Relaxed surfaces of NiMnZnO4 (P4122)

Miller indices refer to the conventional cell with roughly a = 5.8 Å, c = 8.2 Å. A slab's termination, or an adsorbate's site, needn't be the most stable one. Unless it was free, the lattice is the bulk crystal's, which may come from another functional.

A (001) slab (8 Mn, 8 Ni, 32 O and 8 Zn atoms, net moment 8 μB), relaxed in r2SCAN:
56
Lattice="8.281 0 0 0 8.281 0 0 0 22.4827" pbc="T T F"
Zn 3.349 1.399 7.818
O 3.312 7.377 7.955
O 1.155 1.274 8.096
O 7.5 3.004 8.063
O 2.892 3.247 8.087
Ni 7.306 1.068 8.199
Ni 3.109 5.293 8.207
O 5.066 5.45 8.175
O 6.972 7.421 8.189
O 5.18 0.951 8.293
Mn 0.994 3.142 8.32
Mn 5.194 7.244 8.298
O 1.073 5.017 8.385
Zn 6.244 4.151 9.006
Zn 1.963 8.095 9.167
O 1.089 3.242 10.141
O 5.183 7.422 10.12
O 7.056 0.993 10.184
Mn 5.191 1.101 10.218
O 5.144 2.946 10.215
Ni 3.139 3.146 10.184
O 2.903 5.148 10.201
Mn 1.018 5.196 10.232
Ni 7.22 7.253 10.208
O 3.248 1.065 10.298
O 0.92 7.042 10.302
O 7.37 5.187 10.365
Zn 8.266 2.036 11.25
Zn 4.156 6.177 11.233
O 5.051 1.047 12.117
O 3.22 2.902 12.181
O 0.892 5.206 12.185
O 1.237 1.008 12.282
Mn 3.123 1.056 12.25
Ni 5.201 3.112 12.275
O 5.366 5.134 12.299
Mn 7.23 5.241 12.265
O 7.277 7.087 12.267
Ni 1.002 7.286 12.299
O 3.051 7.382 12.342
O 7.238 3.281 12.363
Zn 2.177 3.955 13.315
Zn 6.177 0.011 13.477
O 3.068 0.877 14.098
Mn 7.228 3.103 14.185
O 7.242 5.091 14.19
Mn 3.147 7.282 14.163
Ni 1.031 1.153 14.276
O 7.356 1.31 14.308
O 5.449 3.28 14.294
Ni 5.115 5.208 14.284
O 2.986 5.415 14.386
O 4.922 7.144 14.42
O 1.248 7.388 14.395
O 0.828 3.237 14.528
Zn 0.792 5.539 14.664

A (001) slab with OH added as an adsorbate (1 H, 8 Mn, 8 Ni, 33 O and 8 Zn atoms, net moment 9 μB), relaxed in r2SCAN with the first 29 atoms held:
58
Lattice="8.281 0 0 0 8.281 0 0 0 22.4827" pbc="T T F"
Zn 3.349 1.399 6.568
O 3.312 7.377 6.705
O 1.155 1.274 6.846
O 7.5 3.004 6.813
O 2.892 3.247 6.837
Ni 7.306 1.068 6.949
O 5.066 5.45 6.925
O 6.972 7.421 6.939
O 5.18 0.951 7.043
Ni 3.109 5.293 6.957
Mn 5.194 7.244 7.048
Mn 0.994 3.142 7.07
O 1.073 5.017 7.135
Zn 6.244 4.151 7.756
Zn 1.963 8.095 7.917
O 7.056 0.993 8.934
Ni 3.139 3.146 8.934
O 1.089 3.242 8.891
O 5.183 7.422 8.87
O 3.248 1.065 9.048
Mn 5.191 1.101 8.968
O 5.144 2.946 8.965
O 2.903 5.148 8.951
Mn 1.018 5.196 8.982
Ni 7.22 7.253 8.958
O 7.37 5.187 9.115
O 0.92 7.042 9.052
Zn 8.266 2.036 10
Zn 4.156 6.177 9.983
O 5.066 1.031 10.854
O 3.321 2.912 10.927
O 0.888 5.187 10.92
O 1.26 1.017 11.022
Mn 3.138 1.037 11.008
Ni 5.257 3.1 10.961
O 5.362 5.126 11.002
Mn 7.229 5.211 11.007
O 7.281 7.072 11.008
O 7.17 3.257 11.077
Ni 0.997 7.274 11.053
O 3.053 7.381 11.084
Zn 2.203 3.963 12.017
Zn 6.205 8.268 12.236
O 3.056 0.855 12.846
O 5.337 3.217 12.785
O 7.188 5.087 12.897
Mn 3.143 7.25 12.908
Ni 1.022 1.152 13.012
O 7.365 1.286 13.049
Ni 5.098 5.182 12.995
Mn 7.198 3.105 13.079
O 3.036 5.392 13.096
O 1.244 7.316 13.128
O 0.842 3.273 13.2
O 4.923 7.131 13.153
Zn 0.747 5.461 13.446
O 6.941 3.313 14.861
H 6.617 2.483 15.228

A (001) slab (8 Mn, 8 Ni, 32 O and 8 Zn atoms, net moment 10 μB), relaxed in r2SCAN with the first 29 atoms held:
56
Lattice="8.281 0 0 0 8.281 0 0 0 22.4827" pbc="T T F"
Zn 3.349 1.399 6.568
O 3.312 7.377 6.705
O 1.155 1.274 6.846
O 7.5 3.004 6.813
O 2.892 3.247 6.837
Ni 7.306 1.068 6.949
O 5.066 5.45 6.925
O 6.972 7.421 6.939
O 5.18 0.951 7.043
Ni 3.109 5.293 6.957
Mn 5.194 7.244 7.048
Mn 0.994 3.142 7.07
O 1.073 5.017 7.135
Zn 6.244 4.151 7.756
Zn 1.963 8.095 7.917
O 7.056 0.993 8.934
Ni 3.139 3.146 8.934
O 1.089 3.242 8.891
O 5.183 7.422 8.87
O 3.248 1.065 9.048
Mn 5.191 1.101 8.968
O 5.144 2.946 8.965
O 2.903 5.148 8.951
Mn 1.018 5.196 8.982
Ni 7.22 7.253 8.958
O 7.37 5.187 9.115
O 0.92 7.042 9.052
Zn 8.266 2.036 10
Zn 4.156 6.177 9.983
O 5.067 1.016 10.857
O 3.341 2.915 10.939
O 0.884 5.166 10.934
O 1.264 1.029 11.029
Mn 3.149 1.033 11.007
Ni 5.254 3.097 10.974
O 7.119 3.272 10.962
O 5.359 5.136 11.008
Mn 7.223 5.203 11
O 7.287 7.069 11.016
Ni 0.998 7.275 11.049
O 3.051 7.381 11.082
Zn 2.219 3.91 12.082
Zn 6.227 8.268 12.263
O 3.068 0.855 12.847
O 5.339 3.223 12.834
O 7.192 5.061 12.928
Mn 3.152 7.253 12.906
Ni 1.025 1.125 13.028
Ni 5.091 5.179 12.977
O 7.38 1.247 13.127
Mn 7.224 3.086 13.07
O 3.029 5.394 13.101
O 1.253 7.331 13.122
O 4.926 7.125 13.155
O 0.858 3.272 13.302
Zn 0.758 5.484 13.391

A (001) slab (8 Mn, 8 Ni, 32 O and 8 Zn atoms, net moment 8 μB), relaxed in HSE06+D4 with the first 29 atoms held:
56
Lattice="8.281 0 0 0 8.281 0 0 0 22.4827" pbc="T T F"
Zn 3.349 1.399 6.568
O 3.312 7.377 6.705
O 1.155 1.274 6.846
O 7.5 3.004 6.813
O 2.892 3.247 6.837
Ni 7.306 1.068 6.949
O 5.066 5.45 6.925
O 6.972 7.421 6.939
O 5.18 0.951 7.043
Ni 3.109 5.293 6.957
Mn 5.194 7.244 7.048
Mn 0.994 3.142 7.07
O 1.073 5.017 7.135
Zn 6.244 4.151 7.756
Zn 1.963 8.095 7.917
O 7.056 0.993 8.934
Ni 3.139 3.146 8.934
O 1.089 3.242 8.891
O 5.183 7.422 8.87
O 3.248 1.065 9.048
Mn 5.191 1.101 8.968
O 5.144 2.946 8.965
O 2.903 5.148 8.951
Mn 1.018 5.196 8.982
Ni 7.22 7.253 8.958
O 7.37 5.187 9.115
O 0.92 7.042 9.052
Zn 8.266 2.036 10
Zn 4.156 6.177 9.983
O 5.041 1.045 10.843
O 3.215 2.886 10.93
O 0.88 5.207 10.915
O 1.256 1.013 11.014
Mn 3.123 1.055 10.984
Ni 5.199 3.114 11.015
O 5.381 5.137 11.031
Mn 7.23 5.242 11.001
O 7.271 7.072 11.018
Ni 0.995 7.292 11.039
O 7.245 3.293 11.109
O 3.058 7.394 11.088
Zn 2.174 3.955 12.045
Zn 6.174 0.017 12.214
O 3.082 0.87 12.819
Mn 7.237 3.113 12.912
O 7.253 5.09 12.913
Mn 3.147 7.286 12.888
Ni 1.038 1.164 13.01
O 7.359 1.329 13.023
O 5.475 3.276 13.04
Ni 5.112 5.211 13.018
O 2.982 5.43 13.103
O 1.266 7.392 13.136
O 4.907 7.156 13.154
O 0.827 3.248 13.263
Zn 0.792 5.551 13.405

A (001) slab with OH added as an adsorbate (1 H, 8 Mn, 8 Ni, 33 O and 8 Zn atoms, net moment 9 μB), relaxed in HSE06+D4 with the first 29 atoms held:
58
Lattice="8.281 0 0 0 8.281 0 0 0 22.4827" pbc="T T F"
Zn 3.349 1.399 6.568
O 3.312 7.377 6.705
O 1.155 1.274 6.846
O 7.5 3.004 6.813
O 2.892 3.247 6.837
Ni 7.306 1.068 6.949
O 5.066 5.45 6.925
O 6.972 7.421 6.939
O 5.18 0.951 7.043
Ni 3.109 5.293 6.957
Mn 5.194 7.244 7.048
Mn 0.994 3.142 7.07
O 1.073 5.017 7.135
Zn 6.244 4.151 7.756
Zn 1.963 8.095 7.917
O 7.056 0.993 8.934
Ni 3.139 3.146 8.934
O 1.089 3.242 8.891
O 5.183 7.422 8.87
O 3.248 1.065 9.048
Mn 5.191 1.101 8.968
O 5.144 2.946 8.965
O 2.903 5.148 8.951
Mn 1.018 5.196 8.982
Ni 7.22 7.253 8.958
O 7.37 5.187 9.115
O 0.92 7.042 9.052
Zn 8.266 2.036 10
Zn 4.156 6.177 9.983
O 5.06 1.038 10.83
O 3.323 2.898 10.926
Ni 5.259 3.104 10.945
O 0.875 5.186 10.899
O 1.28 1.024 11.003
Mn 3.139 1.04 10.993
O 5.371 5.114 10.979
Mn 7.227 5.208 10.99
O 7.27 7.053 11.009
Ni 0.988 7.28 11.044
O 7.167 3.268 11.061
O 3.059 7.396 11.079
Zn 2.197 3.967 11.988
Zn 6.199 8.271 12.222
O 5.348 3.2 12.746
O 3.068 0.852 12.818
O 7.192 5.079 12.87
Mn 3.14 7.256 12.883
Ni 1.027 1.161 12.996
O 7.367 1.301 13.011
Mn 7.207 3.11 13.045
Ni 5.09 5.186 12.978
O 3.024 5.409 13.06
O 4.905 7.145 13.139
O 1.258 7.323 13.121
O 0.833 3.28 13.171
Zn 0.742 5.474 13.432
O 6.942 3.306 14.817
H 6.652 2.466 15.181
